Relaxed structures from a DFT study of these cases:
- an O vacancy with added 2 H near the interface of amorphous Al2O3 on amorphous InGaZn4O7
- an O vacancy near the interface of amorphous Al2O3 on amorphous InGaZn4O7

They can include metastable forms and reference structures, such as a clean host or a free molecule. Learned potentials proposed many of the starting structures, and made any amorphous part.

A periodic cell (Al52Ga11H2In11O154Zn44, charge +2), relaxed in r2SCAN:
274
Lattice="11 0 0 0 11 0 0 0 25.5228" pbc="T T T"
Al 3.635 1.327 0.053
Zn 3.593 4.377 0.069
Zn 0.557 1.296 0.197
O 5.542 3.898 0.173
O 8.564 7.734 0.172
Zn 2.279 6.931 0.329
Al 10.689 4.559 0.36
Zn 10.521 7.886 0.426
Zn 5.098 8.62 0.373
Ga 6.644 0.483 0.526
O 7.012 9.713 0.577
In 7.554 5.803 0.664
O 3.212 8.813 0.77
Zn 8.599 2.305 1.4
O 2.989 5.594 1.438
O 6.002 7.188 1.44
O 3.962 1.849 1.711
O 10.404 1.547 1.812
O 6.866 1.356 2.127
O 7.743 3.977 2.056
O 0.848 7.6 2.084
In 7.725 8.44 2.131
O 10.84 4.46 2.152
In 5.693 3.186 2.278
Zn 4.444 6.525 2.393
Zn 1.344 5.696 2.554
O 8.681 6.587 2.577
Zn 2.336 8.891 2.573
Zn 10.627 10.885 2.76
Ga 3.032 0.955 3.046
O 9.504 9.332 2.99
O 1.635 10.68 2.997
Zn 0.305 2.757 3.161
O 4.821 4.857 3.307
Zn 10.446 7.644 3.493
In 8.906 4.795 3.635
O 3.763 7.932 3.609
O 6.934 9.605 3.652
O 2.133 2.417 3.808
Zn 6.28 0.658 3.878
O 4.36 10.996 3.874
O 5.49 2.529 4.391
O 1.922 5.471 4.431
Zn 5.222 9.017 4.388
Ga 8.605 10.004 4.638
O 10.149 3.346 4.703
In 3.398 3.834 4.683
O 10.24 0.153 4.777
Zn 5.736 5.697 4.779
O 0.873 8.397 4.841
Zn 2.551 7.312 5.029
Zn 1.036 10.354 4.996
O 9.896 6.33 5.058
O 7.544 4.975 5.289
O 7.648 0.462 5.371
O 6.321 7.35 5.492
In 0.341 4.812 5.7
Zn 4.214 0.485 5.766
Zn 9.354 1.579 5.91
Ga 8.082 6.821 5.909
O 8.827 8.662 5.92
O 4.632 4.676 6.101
O 2.336 0.155 6.174
In 6.412 3.231 6.225
O 5.122 9.768 6.209
O 1.79 3.558 6.596
In 10.713 7.972 6.562
O 3.185 7.754 6.803
Zn 6.611 10.905 6.947
O 5.299 1.506 7.045
Zn 1.465 1.622 6.996
Zn 5.185 8.052 7.03
O 8.111 2.426 7.24
O 0.51 6.14 7.378
O 10.632 1.425 7.547
Zn 2.726 9.625 7.451
O 0.771 9.247 7.744
O 8.584 6.8 7.768
Zn 4.682 5.205 7.963
Zn 2.202 6.839 8.177
O 6.216 4.096 8.258
Ga 2.005 3.834 8.45
O 5.605 6.921 8.521
Zn 10.895 10.762 8.518
Zn 9.655 2.786 8.562
O 6.76 10.02 8.635
Zn 4.271 1.284 8.663
O 2.51 2.08 8.744
Zn 10.262 5.61 8.845
Zn 6.924 2.42 8.949
Zn 7.299 5.572 8.926
O 3.776 10.393 8.927
O 3.066 5.195 9.024
In 7.984 8.456 8.966
O 0.443 3.906 9.417
O 8.837 4.419 9.427
O 9.386 9.936 9.647
O 2.661 7.713 9.861
O 1.014 0.002 10.129
O 5.618 1.503 10.132
O 8.578 1.976 10.139
O 10.771 6.958 10.146
Zn 4.731 7.491 10.106
Zn 5.655 10.433 10.247
O 7.58 7.006 10.485
In 2.735 9.761 10.632
Ga 8.516 0.249 10.755
In 2.013 1.746 10.818
Ga 1.344 7.171 11.023
Zn 10.734 9.735 11.126
O 3.556 3.154 11.181
Ga 8.444 3.627 11.199
Zn 3.502 5.013 11.234
O 6.645 4.017 11.326
Zn 0.382 4.423 11.319
O 4.662 9.048 11.283
Zn 9.284 6.918 11.397
O 7.111 10.484 11.577
Ga 5.323 2.584 11.698
O 4.8 6.322 11.743
O 9.618 4.974 11.929
Zn 6.66 5.885 11.94
O 1.214 8.758 11.942
O 9.812 0.144 12.096
O 2.884 0.28 12.098
O 1.742 5.706 12.092
O 0.69 2.688 12.183
O 9.471 8.458 12.585
Zn 7.742 9.239 12.83
Ga 10.255 1.693 12.862
O 8.595 2.526 12.881
Zn 4.691 7.952 12.92
O 7.798 6.311 13.616
Zn 0.123 8.595 13.575
Al 2.922 0.029 13.79
Zn 9.662 5.696 13.757
O 3.006 7.477 13.88
H 7.038 0.5 13.967
Zn 4.603 2.616 14.01
Al 2.064 5.981 13.992
Zn 1.631 2.731 14.081
H 7.128 5.119 14.088
O 6.332 8.464 14.068
O 2.762 4.339 14.176
O 0.278 6.738 14.273
O 0.107 1.411 14.431
O 4.113 9.861 14.446
O 6.746 4.257 14.505
O 3.063 1.514 14.602
Ga 8.269 3.188 14.586
O 1.515 9.924 14.622
O 7.213 10.766 14.579
O 9.911 4.038 14.752
Al 7.474 7.409 15.029
Al 2.887 8.718 15.086
Al 5.713 9.837 15.263
Al 0.365 0.104 15.528
O 9.01 7.86 15.808
O 7.993 1.936 15.902
O 1.891 5.962 15.941
O 9.744 10.412 15.862
Al 8.194 0.232 16.043
O 4.762 3.194 15.96
Al 3.061 4.366 16.034
O 4.386 5.64 15.993
Al 5.976 4.804 16.104
Al 0.324 6.741 16.108
O 1.458 3.292 16.198
Al 10.787 3.936 16.276
O 6.744 6.449 16.263
O 5.382 0.189 16.531
O 6.42 8.946 16.642
O 3.191 8.309 16.714
O 10.275 5.578 16.878
O 0.43 8.318 16.93
Al 9.756 8.969 16.929
O 0.886 0.565 17.048
O 7.521 4.234 17.043
Al 4.896 1.813 17.071
O 9.91 2.976 17.371
Al 3.524 6.403 17.413
Al 1.645 2.019 17.481
Al 8.028 2.602 17.648
Al 8.678 5.395 17.715
O 7.777 10.99 17.741
Al 6.419 7.463 17.807
O 3.328 1.565 17.873
O 3.129 4.6 17.865
Al 1.917 8.6 17.996
Al 6.109 10.265 17.985
O 6.197 2.401 18.187
O 5.025 6.525 18.442
O 7.786 6.619 18.62
O 2.372 7.046 18.616
O 9.517 9.404 18.634
O 2.305 10.071 18.824
O 1.143 2.896 18.921
O 5.94 8.82 19.032
O 8.822 1.879 19.141
Al 3.376 0.415 19.249
Al 10.251 3.059 19.192
O 9.175 4.551 19.242
Al 8.985 0.115 19.273
O 5.142 0.184 19.308
Al 2.528 4.115 19.447
Al 5.749 3.085 19.745
O 0.775 8.429 19.981
Al 10.033 8.483 20.049
O 3.947 3.054 20.101
O 6.458 4.679 20.087
O 1.163 5.211 20.074
Al 5.202 5.917 20.093
Al 8.164 5.627 20.243
O 10.699 0.236 20.252
Al 2.071 6.857 20.345
Al 1.223 10.158 20.397
O 9.384 6.972 20.491
O 3.581 5.544 20.638
Al 5.034 8.631 20.556
O 7.77 10.754 20.552
O 2.47 0.448 20.785
Al 6.135 0.338 20.897
O 3.305 8.292 20.947
O 10.598 2.981 20.987
O 5.924 2.063 21.166
O 5.875 7.159 21.172
Al 0.619 4.324 21.466
O 9.571 9.175 21.634
O 5.277 9.975 21.64
Al 10.773 1.378 21.706
Al 4.253 2.619 21.868
O 2.23 3.715 22.086
O 8.367 5.566 22.078
O 1.824 6.608 22.134
Al 9.052 7.302 22.209
Al 8.417 10.44 22.231
O 0.98 10.037 22.32
O 9.24 1.093 22.516
Al 3.311 5.308 22.535
Al 2.377 0.299 22.582
Al 2.972 8.055 22.736
O 3.982 1.127 22.783
O 4.738 4.075 22.815
O 6.842 0.295 22.965
O 1.086 1.57 22.977
O 10.798 4.798 22.976
O 7.639 7.97 22.98
O 4.219 6.822 23.139
Al 5.987 7.221 23.08
O 10.45 7.485 23.296
O 7.571 3.364 23.394
Al 8.97 4.566 23.363
Al 10.644 9.3 23.376
Al 5.075 10.544 23.388
Al 7.903 1.637 23.541
O 3.264 9.825 23.48
Al 0.822 6.334 23.669
Al 1.674 3.234 23.812
O 8.988 9.929 23.896
Al 6.061 4.212 24.001
O 2.298 5.083 24.106
O 5.759 8.855 24.09
O 6.544 5.884 24.204
O 1.94 7.852 24.212
Al 7.716 8.88 24.561
O 3.063 2.726 24.772
Al 2.135 9.555 25.011
O 5.057 0.386 25.088
O 0.418 3.142 25.128
O 9.079 4.71 25.143
O 0.314 9.537 25.083
O 8.008 1.452 25.268
O 0.352 6.125 25.437
O 2.193 0.302 25.518

A periodic cell (Al52Ga11H2In11O154Zn44, charge +2), relaxed in r2SCAN:
274
Lattice="11 0 0 0 11 0 0 0 25.5228" pbc="T T T"
O 2.195 0.303 0.011
Al 3.635 1.331 0.043
Zn 3.583 4.377 0.063
Zn 0.559 1.302 0.203
O 5.535 3.901 0.176
O 8.568 7.747 0.178
Zn 2.296 6.93 0.333
Al 10.7 4.567 0.371
Zn 10.529 7.893 0.422
Zn 5.099 8.623 0.374
Ga 6.66 0.497 0.495
O 7.017 9.726 0.584
In 7.564 5.819 0.663
O 3.215 8.814 0.776
Zn 8.601 2.331 1.399
O 2.998 5.589 1.454
O 6.004 7.193 1.453
O 3.954 1.87 1.698
O 10.404 1.571 1.822
O 6.867 1.368 2.103
O 7.727 3.992 2.076
O 0.845 7.614 2.097
In 7.725 8.456 2.134
O 10.843 4.482 2.167
In 5.67 3.19 2.262
Zn 4.459 6.505 2.408
Zn 1.351 5.721 2.571
O 8.684 6.611 2.574
Zn 2.344 8.903 2.578
Zn 10.643 10.905 2.76
Ga 3.024 0.969 3.029
O 9.496 9.369 2.988
O 1.63 10.691 3.001
Zn 0.305 2.781 3.17
O 4.827 4.854 3.38
Zn 10.443 7.676 3.505
In 8.901 4.832 3.643
O 3.761 7.914 3.606
O 6.924 9.588 3.692
Zn 6.264 0.563 3.778
O 2.137 2.439 3.798
O 4.341 10.956 3.812
O 5.417 2.422 4.338
Zn 5.193 8.98 4.425
O 1.927 5.502 4.461
Ga 8.627 10.045 4.633
O 10.142 3.372 4.719
In 3.363 3.859 4.729
O 10.255 0.182 4.787
Zn 5.737 5.728 4.846
O 0.876 8.421 4.844
Zn 1.063 10.382 5.021
O 9.86 6.356 5.066
Zn 2.562 7.357 5.059
O 7.531 4.966 5.3
O 7.645 0.512 5.36
O 6.31 7.362 5.605
Zn 4.262 0.582 5.689
In 0.318 4.869 5.72
Zn 9.391 1.639 5.891
O 8.839 8.7 5.897
In 6.472 3.11 6.013
Ga 8.089 6.88 5.97
O 2.391 0.253 6.135
O 4.777 4.502 6.149
O 5.015 9.808 6.182
O 1.788 3.593 6.564
In 10.71 8.061 6.584
O 3.257 7.775 6.809
Zn 6.602 10.817 6.873
Zn 1.463 1.668 6.966
O 5.394 1.512 7.093
O 8.087 2.558 7.21
Zn 5.309 8.184 7.227
O 0.452 6.219 7.377
Zn 2.837 9.67 7.369
O 10.622 1.512 7.526
O 0.847 9.378 7.636
O 8.559 6.891 7.831
Zn 4.648 5.213 7.91
Zn 2.189 6.878 8.125
Ga 1.973 3.865 8.446
O 6.571 9.671 8.412
Zn 10.976 10.845 8.497
Zn 9.68 2.881 8.567
O 5.556 6.821 8.598
Zn 4.256 1.304 8.666
O 2.504 2.118 8.752
Zn 6.922 2.237 8.802
O 6.025 4.054 8.787
O 3.011 5.248 8.855
Zn 10.186 5.723 8.862
O 3.778 10.418 8.939
Zn 7.282 5.707 8.955
In 8.015 8.529 9.256
O 0.378 3.963 9.365
O 8.768 4.471 9.393
O 9.447 10.05 9.534
H 5.911 4.083 9.769
O 2.589 7.701 9.848
O 1.029 0.026 10.148
O 5.66 1.397 10.126
O 8.544 2.005 10.077
Zn 5.595 10.281 10.127
O 10.676 7.05 10.187
Zn 4.561 7.242 10.201
O 7.564 6.955 10.577
In 2.723 9.727 10.634
Ga 8.528 0.289 10.698
In 2.074 1.737 10.843
Ga 1.293 7.163 11.024
Zn 10.712 9.766 11.13
O 3.626 3.133 11.225
Ga 8.405 3.666 11.158
O 4.621 8.938 11.246
O 7.264 10.09 11.186
Zn 0.357 4.428 11.28
O 6.593 3.999 11.364
Zn 9.247 6.978 11.551
Ga 5.362 2.456 11.726
O 9.601 4.986 11.9
O 4.754 6.226 11.918
O 1.187 8.768 11.935
Zn 6.639 5.894 12.039
O 2.923 0.248 12.096
O 9.763 0.197 12.066
Zn 3.502 4.787 12.125
O 1.637 5.725 12.139
O 0.721 2.71 12.155
O 9.444 8.582 12.618
Ga 10.268 1.733 12.837
O 8.613 2.566 12.816
Zn 4.701 7.956 12.958
Zn 7.771 9.558 13
O 7.841 6.29 13.644
Zn 0.106 8.661 13.585
Al 2.939 0.006 13.793
Zn 9.674 5.624 13.759
O 2.949 7.493 13.889
Al 1.934 6.058 14.027
Zn 4.795 2.403 14.075
Zn 1.669 2.718 14.071
O 2.752 4.421 14.079
H 7.176 5.107 14.114
O 6.303 8.401 14.06
O 0.197 6.794 14.276
O 0.156 1.387 14.372
O 6.759 4.241 14.497
O 4.13 9.854 14.457
O 3.107 1.515 14.566
Ga 8.258 3.127 14.551
O 1.534 9.93 14.629
O 7.253 10.658 14.569
O 9.926 3.975 14.729
Al 7.476 7.418 15.033
Al 2.906 8.724 15.104
Al 5.788 9.844 15.216
Al 0.377 0.113 15.518
O 9.01 7.861 15.848
Al 8.164 0.191 15.946
O 8.01 1.916 15.891
O 4.781 3.181 15.946
O 1.79 5.918 15.901
O 9.776 10.423 15.856
Al 3.055 4.396 16.002
O 4.382 5.646 15.983
O 1.488 3.289 16.142
Al 5.984 4.789 16.097
Al 0.236 6.764 16.106
Al 10.798 3.935 16.258
O 6.781 6.417 16.272
O 5.395 0.192 16.518
O 3.169 8.261 16.724
O 6.349 8.896 16.651
O 10.229 5.559 16.852
Al 9.749 9.003 16.936
O 0.921 0.582 17.026
O 7.509 4.199 17.049
O 0.415 8.313 16.955
Al 4.919 1.802 17.08
O 9.939 2.958 17.354
Al 3.555 6.413 17.435
Al 1.669 2.035 17.458
Al 8.043 2.565 17.62
Al 8.643 5.385 17.701
O 7.79 10.956 17.696
O 3.122 4.612 17.839
Al 6.428 7.456 17.812
O 3.342 1.573 17.871
Al 1.9 8.575 18.01
Al 6.113 10.238 17.95
O 6.21 2.382 18.198
O 5.044 6.509 18.455
O 7.784 6.607 18.639
O 2.388 7.032 18.634
O 9.524 9.404 18.649
O 2.299 10.061 18.811
O 1.157 2.913 18.893
O 8.833 1.867 19.122
O 5.965 8.814 19.05
Al 8.974 0.105 19.245
Al 3.375 0.399 19.226
Al 10.258 3.055 19.17
O 9.184 4.545 19.228
O 5.137 0.164 19.286
Al 2.533 4.12 19.426
Al 5.764 3.086 19.744
O 0.786 8.424 19.981
O 3.958 3.077 20.093
O 6.475 4.673 20.106
O 1.182 5.21 20.08
Al 5.223 5.913 20.112
Al 10.042 8.48 20.054
O 10.707 0.233 20.249
Al 8.187 5.619 20.241
Al 2.09 6.854 20.358
Al 1.227 10.158 20.389
O 9.402 6.966 20.498
O 7.773 10.761 20.547
Al 5.048 8.632 20.562
O 3.597 5.556 20.652
O 2.48 0.444 20.773
Al 6.128 0.331 20.853
O 10.614 2.978 20.968
O 3.317 8.296 20.957
O 5.918 2.05 21.159
O 5.883 7.16 21.191
Al 0.63 4.316 21.462
O 9.574 9.174 21.638
O 5.289 9.984 21.641
Al 10.776 1.377 21.691
Al 4.248 2.624 21.86
O 2.243 3.713 22.092
O 8.382 5.564 22.084
O 1.834 6.612 22.144
Al 9.059 7.301 22.212
Al 8.42 10.449 22.226
O 0.991 10.033 22.316
O 9.245 1.101 22.508
Al 3.321 5.311 22.54
Al 2.381 0.299 22.572
Al 2.982 8.06 22.744
O 3.98 1.133 22.782
O 4.746 4.075 22.818
O 6.854 0.294 22.989
O 1.086 1.57 22.97
O 10.813 4.785 22.981
O 7.649 7.965 22.991
Al 5.994 7.224 23.089
O 4.226 6.825 23.156
O 10.457 7.484 23.302
O 7.577 3.369 23.4
Al 8.982 4.566 23.37
Al 10.649 9.303 23.37
Al 5.085 10.558 23.382
Al 7.914 1.643 23.536
O 3.271 9.832 23.485
Al 0.832 6.336 23.673
Al 1.668 3.234 23.808
O 8.996 9.935 23.894
Al 6.066 4.215 24.003
O 2.304 5.087 24.111
O 5.768 8.861 24.097
O 6.55 5.885 24.216
O 1.948 7.855 24.22
Al 7.722 8.89 24.56
O 3.058 2.727 24.765
Al 2.139 9.559 25.013
O 5.062 0.397 25.085
O 0.424 3.147 25.139
O 0.319 9.542 25.081
O 9.088 4.713 25.154
O 8.034 1.467 25.266
O 0.364 6.131 25.445

A periodic cell (Al52Ga11H2In11O154Zn44, charge +2), relaxed in r2SCAN:
274
Lattice="11 0 0 0 11 0 0 0 25.5228" pbc="T T T"
O 2.172 0.299 0.016
Zn 3.569 4.396 0.035
Al 3.614 1.325 0.059
Zn 0.543 1.303 0.196
O 5.524 3.909 0.164
O 8.544 7.73 0.167
Al 10.683 4.561 0.361
Zn 2.248 6.957 0.373
Zn 10.507 7.884 0.381
Zn 5.092 8.627 0.374
Ga 6.654 0.5 0.487
In 7.536 5.809 0.634
O 7.011 9.729 0.573
O 3.215 8.827 0.783
Zn 8.595 2.335 1.393
O 2.99 5.589 1.444
O 6.011 7.188 1.454
O 3.943 1.848 1.718
O 10.401 1.581 1.826
O 6.855 1.389 2.088
O 7.723 4.016 2.059
O 0.886 7.599 2.063
In 7.739 8.46 2.112
In 5.652 3.201 2.236
O 10.835 4.478 2.162
Zn 4.444 6.517 2.386
Zn 1.357 5.697 2.577
O 8.741 6.647 2.603
Zn 2.349 8.917 2.592
Zn 10.685 10.912 2.76
O 9.512 9.388 2.955
O 1.646 10.69 3.038
Ga 3.032 0.961 3.073
Zn 0.322 2.772 3.17
O 4.8 4.859 3.353
Zn 10.452 7.681 3.433
In 8.947 4.828 3.602
O 3.777 7.922 3.612
O 6.94 9.611 3.647
Zn 6.257 0.594 3.766
O 2.139 2.434 3.831
O 4.36 10.954 3.86
O 5.391 2.463 4.316
Zn 5.237 8.987 4.393
O 1.923 5.483 4.468
Ga 8.63 10.071 4.588
O 10.172 3.387 4.719
In 3.383 3.85 4.738
O 10.252 0.2 4.763
Zn 5.735 5.723 4.783
O 0.869 8.396 4.783
Zn 2.542 7.342 5.02
O 9.898 6.354 5.08
Zn 1.009 10.354 5.12
O 7.546 4.995 5.23
O 7.649 0.555 5.292
O 6.306 7.359 5.516
Zn 4.272 0.494 5.752
Zn 9.393 1.663 5.845
In 0.336 4.857 5.763
Ga 8.092 6.878 5.853
O 8.809 8.729 5.872
In 6.468 3.145 5.964
O 2.406 0.244 6.156
O 4.783 4.549 6.159
O 5.166 9.774 6.203
In 10.7 7.986 6.508
O 1.84 3.626 6.606
O 3.176 7.774 6.799
Zn 6.668 10.877 6.845
Zn 1.463 1.679 6.949
O 5.38 1.544 7.091
O 8.083 2.601 7.125
Zn 5.161 8.086 7.088
O 0.484 6.225 7.447
O 0.689 9.524 7.4
Zn 2.674 9.647 7.448
O 10.619 1.529 7.497
O 8.652 6.916 7.704
Zn 4.67 5.183 7.962
Zn 2.276 6.812 8.196
Zn 9.638 2.913 8.458
Ga 2.01 3.825 8.499
O 5.614 6.849 8.477
Zn 10.975 10.889 8.546
Zn 4.177 1.18 8.637
O 6.897 10.2 8.6
O 2.464 2.06 8.735
Zn 6.776 2.141 8.678
O 6.091 4.087 8.777
Zn 7.342 5.797 8.848
In 8.179 8.659 8.839
O 3.816 10.274 8.885
O 3.076 5.194 9.033
Zn 10.293 5.761 8.971
O 0.377 3.977 9.335
O 8.779 4.573 9.315
O 9.542 10.021 9.645
H 5.991 4.081 9.762
O 2.171 7.764 9.812
O 8.408 2.013 9.866
O 5.52 1.404 10.088
O 1.163 10.952 10.093
Zn 5.685 10.381 10.243
O 7.541 7.308 10.318
Zn 5.509 7.355 10.366
Ga 8.553 0.34 10.632
In 2.804 9.602 10.631
O 10.437 6.573 10.755
In 2.093 1.676 10.883
Ga 8.316 3.623 10.859
O 3.6 3.169 11.08
Ga 1.11 7.197 11.165
O 4.74 8.902 11.233
O 6.587 3.884 11.343
Zn 0.43 4.391 11.27
Zn 3.526 5.038 11.314
Zn 10.822 10.051 11.338
O 7.196 10.537 11.477
Ga 5.246 2.418 11.703
Zn 8.853 7.37 11.724
O 9.949 0.707 11.761
O 4.985 6.183 11.898
O 1.164 8.809 12.031
O 3.013 0.169 12.075
O 9.65 3.952 12.07
O 1.773 5.7 12.076
O 0.925 2.748 12.229
O 9.47 8.953 12.668
Zn 6.468 5.262 12.759
Ga 10.191 2.119 12.889
Zn 4.771 7.895 12.98
Zn 7.719 9.693 13.09
O 8.267 2.144 13.322
O 8.101 6.399 13.381
H 7.826 1.292 13.488
Zn 9.748 5.397 13.513
Zn 0.081 8.617 13.661
O 3.011 7.458 13.844
Al 2.992 10.981 13.788
Al 2.056 5.965 13.966
Zn 4.665 2.634 14.057
Zn 1.731 2.688 14.075
O 0.203 6.67 14.118
O 6.41 8.392 14.064
O 2.831 4.348 14.162
O 0.118 1.417 14.325
O 6.585 4.277 14.425
O 4.172 9.803 14.44
O 3.139 1.471 14.59
O 1.558 9.925 14.634
O 9.829 3.891 14.729
O 7.215 10.739 14.653
Ga 8.056 3.255 14.858
Al 7.639 7.346 14.901
Al 2.916 8.688 15.065
Al 5.787 9.842 15.266
Al 0.362 0.153 15.47
O 1.776 5.956 15.843
O 9.162 7.821 15.758
O 9.761 10.438 15.877
O 4.732 3.226 16.007
Al 3.04 4.41 16.017
Al 5.944 4.87 16.013
O 4.364 5.708 15.976
Al 0.176 6.752 15.976
Al 8.15 0.195 16.052
O 7.919 1.893 16.067
O 1.465 3.291 16.164
Al 10.777 3.896 16.234
O 6.852 6.453 16.18
O 5.365 0.187 16.573
O 3.21 8.27 16.695
O 6.354 8.915 16.683
O 10.227 5.533 16.798
O 7.54 4.204 16.907
O 0.451 8.287 16.892
Al 9.806 8.994 16.915
O 0.917 0.583 16.993
Al 4.914 1.823 17.091
O 9.928 2.95 17.366
Al 3.551 6.438 17.432
Al 1.661 2.03 17.458
Al 8.647 5.39 17.644
Al 8.022 2.602 17.714
O 3.09 4.657 17.841
Al 6.432 7.465 17.776
O 7.772 10.903 17.779
O 3.332 1.578 17.891
Al 1.929 8.589 17.93
Al 6.084 10.233 17.991
O 6.203 2.432 18.234
O 5.067 6.49 18.418
O 7.784 6.599 18.587
O 2.407 7.082 18.638
O 9.561 9.38 18.631
O 2.267 10.05 18.807
O 1.153 2.908 18.902
O 5.93 8.797 19.064
Al 3.353 0.388 19.226
O 8.842 1.85 19.156
Al 10.263 3.044 19.167
O 9.12 4.51 19.18
Al 8.964 0.081 19.259
O 5.117 0.166 19.316
Al 2.516 4.138 19.419
Al 5.729 3.104 19.776
O 0.772 8.392 20.049
O 3.933 3.095 20.1
O 6.458 4.69 20.107
O 1.162 5.224 20.077
Al 5.205 5.933 20.092
Al 10.036 8.461 20.052
Al 8.163 5.609 20.214
O 10.699 0.212 20.259
Al 2.057 6.889 20.354
Al 1.218 10.131 20.398
O 9.368 6.954 20.477
O 3.583 5.572 20.64
Al 5.027 8.643 20.578
O 7.756 10.753 20.563
O 2.466 0.425 20.777
Al 6.113 0.34 20.872
O 10.601 2.983 20.967
O 3.298 8.316 20.976
O 5.887 2.058 21.18
O 5.862 7.165 21.19
Al 0.626 4.317 21.457
O 9.554 9.157 21.634
Al 10.764 1.374 21.686
O 5.278 9.988 21.659
Al 4.2 2.629 21.865
O 2.238 3.704 22.085
O 8.375 5.549 22.066
O 1.827 6.607 22.146
Al 9.043 7.289 22.2
Al 8.409 10.441 22.229
O 0.978 10.027 22.332
O 9.237 1.094 22.509
Al 3.307 5.32 22.527
Al 2.363 0.292 22.576
O 3.953 1.135 22.792
O 4.723 4.077 22.816
Al 2.968 8.059 22.754
O 6.842 0.295 23.001
O 1.071 1.57 22.968
O 10.807 4.777 22.977
O 7.635 7.952 22.986
Al 5.977 7.221 23.08
O 4.213 6.824 23.16
O 10.443 7.472 23.297
O 7.566 3.364 23.393
Al 8.976 4.557 23.355
Al 10.635 9.293 23.364
Al 5.067 10.562 23.39
Al 7.907 1.641 23.534
O 3.259 9.83 23.498
Al 0.826 6.329 23.671
Al 1.656 3.231 23.806
O 8.983 9.923 23.893
Al 6.053 4.208 23.984
O 2.287 5.077 24.101
O 5.759 8.856 24.097
O 6.535 5.878 24.2
O 1.936 7.848 24.231
Al 7.701 8.884 24.548
O 3.038 2.724 24.782
Al 2.126 9.557 25.016
O 5.046 0.398 25.093
O 0.405 3.143 25.132
O 9.073 4.709 25.143
O 0.302 9.532 25.081
O 8.033 1.467 25.264
O 0.343 6.123 25.438
